Relaxed crystal structures

Ba(VO)2(AsO4)2 (Cc), relaxed in r2SCAN+U:
{"group": "Cc", "cell": {"a": 25.943, "b": 4.662, "c": 18.253, "beta": 134.57}, "sites": [["Ba", "4a", 0, 0.1337, 0], ["Ba", "4a", 0.2439, 0.3202, 0.4993], ["V", "4a", 0.0476, 0.4675, 0.3745], ["V", "4a", 0.1746, 0.2725, 0.725], ["V", "4a", 0.3253, 0.2183, 0.7734], ["V", "4a", 0.4473, 0.0203, 0.1205], ["As", "4a", 0.0768, 0.0104, 0.269], ["As", "4a", 0.1921, 0.2262, 0.1104], ["As", "4a", 0.3073, 0.2804, 0.3841], ["As", "4a", 0.4205, 0.4694, 0.2274], ["O", "4a", 0.0149, 0.1887, 0.1581], ["O", "4a", 0.0371, 0.3, 0.7582], ["O", "4a", 0.0423, 0.3295, 0.4492], ["O", "4a", 0.0978, 0.4276, 0.6454], ["O", "4a", 0.1056, 0.2012, 0.3715], ["O", "4a", 0.1415, 0.0456, 0.1206], ["O", "4a", 0.1472, 0.3371, 0.9897], ["O", "4a", 0.1552, 0.0579, 0.8029], ["O", "4a", 0.2238, 0.4721, 0.6853], ["O", "4a", 0.2375, 0.4763, 0.3487], ["O", "4a", 0.2602, 0.0214, 0.1437], ["O", "4a", 0.2755, 0.023, 0.8107], ["O", "4a", 0.3457, 0.4458, 0.7016], ["O", "4a", 0.352, 0.1868, 0.5059], ["O", "4a", 0.3581, 0.4639, 0.3752], ["O", "4a", 0.3866, 0.2806, 0.1223], ["O", "4a", 0.4006, 0.0526, 0.8519], ["O", "4a", 0.454, 0.1631, 0.048], ["O", "4a", 0.4587, 0.2151, 0.7368], ["O", "4a", 0.484, 0.3018, 0.3401]]}

Ba2VO4 (P21/c), relaxed in r2SCAN+U:
{"group": "P2_1/n", "cell": {"a": 6.128, "b": 7.69, "c": 10.318, "beta": 93.81}, "sites": [["Ba", "4e", 0.2596, 0.3436, 0.575], ["Ba", "4e", 0.2763, 0.9957, 0.3029], ["V", "4e", 0.2415, 0.7807, 0.5815], ["O", "4e", 0.2919, 0.0078, 0.5824], ["O", "4e", 0.0044, 0.7405, 0.6686], ["O", "4e", 0.4932, 0.678, 0.6352], ["O", "4e", 0.18, 0.674, 0.4268]]}

VAsO4 (P21/c), relaxed in r2SCAN+U:
{"group": "P2_1/n", "cell": {"a": 7.569, "b": 8.07, "c": 5.023, "beta": 103.3}, "sites": [["V", "4e", 0.1712, 0.4659, 0.7599], ["As", "4e", 0.0743, 0.1986, 0.2141], ["O", "4e", 0.2512, 0.0988, 0.4042], ["O", "4e", 0.0231, 0.3731, 0.3808], ["O", "4e", 0.1293, 0.2621, 0.9221], ["O", "4e", 0.8884, 0.0797, 0.1452]]}

VAs2O5 (Cmc21), relaxed in r2SCAN+U:
{"group": "Cmc2_1", "cell": {"a": 18.372, "b": 4.713, "c": 5.412}, "sites": [["V", "4a", 0, 0.8659, 0.229], ["As", "8b", 0.1555, 0.8118, 0.5256], ["O", "4a", 0, 0.5288, 0.2313], ["O", "8b", 0.0698, 0.9929, 0.4818], ["O", "8b", 0.1943, 0.065, 0.7407]]}

V2As2O7 (I41md), relaxed in r2SCAN+U:
{"group": "I4_1md", "cell": {"a": 9.343, "c": 7.436}, "sites": [["V", "8b", 0, 0.2283, 0.189], ["As", "8b", 0, 0.1805, 0.8057], ["O", "8b", 0, 0.1386, 0.3669], ["O", "4a", 0, 0, 0.7206], ["O", "16c", 0.1306, 0.1595, -0.0168]]}

VAsO4 (Pnma), relaxed in r2SCAN+U:
{"group": "Pnma", "cell": {"a": 9.054, "b": 6.464, "c": 4.823}, "sites": [["V", "4a", 0, 0, 0], ["As", "4c", 0.1797, 0.25, 0.4758], ["O", "4c", 0.1142, 0.25, 0.8087], ["O", "4c", 0.3667, 0.25, 0.4184], ["O", "8d", 0.1218, 0.0317, 0.3231]]}

V3As2O9 (P4bm), relaxed in r2SCAN+U:
{"group": "P4bm", "cell": {"a": 8.938, "c": 4.597}, "sites": [["V", "2a", 0, 0, 0.4], ["V", "4c", 0.1151, 0.6151, 0.4714], ["As", "4c", 0.2993, 0.7993, 0.1129], ["O", "2a", 0, 0, 0.746], ["O", "4c", 0.1267, 0.6267, 0.8194], ["O", "4c", 0.4019, 0.9019, 0.3861], ["O", "8d", 0.3178, 0.6202, 0.2974]]}

V3As2O9 (P21), relaxed in r2SCAN+U:
{"group": "P2_1", "cell": {"a": 9.016, "b": 9.186, "c": 4.282, "beta": 88.49}, "sites": [["V", "2a", 0.75, 0.985, 0.088], ["V", "2a", 0.86, 0.6027, 0.1102], ["V", "2a", 0.6424, 0.3715, 0.8915], ["As", "2a", 0.047, 0.7809, 0.7454], ["As", "2a", 0.4468, 0.1991, 0.2517], ["O", "2a", 0.7493, 0.9754, 0.4607], ["O", "2a", 0.8646, 0.6048, 0.4867], ["O", "2a", 0.6392, 0.369, 0.5152], ["O", "2a", 0.1506, 0.8958, -0.002], ["O", "2a", 0.3462, 0.0797, 0.0012], ["O", "2a", 0.0719, 0.616, 0.9733], ["O", "2a", 0.8721, 0.8073, 0.9609], ["O", "2a", 0.4299, 0.3625, 0.0197], ["O", "2a", 0.6241, 0.1671, 0.0451]]}
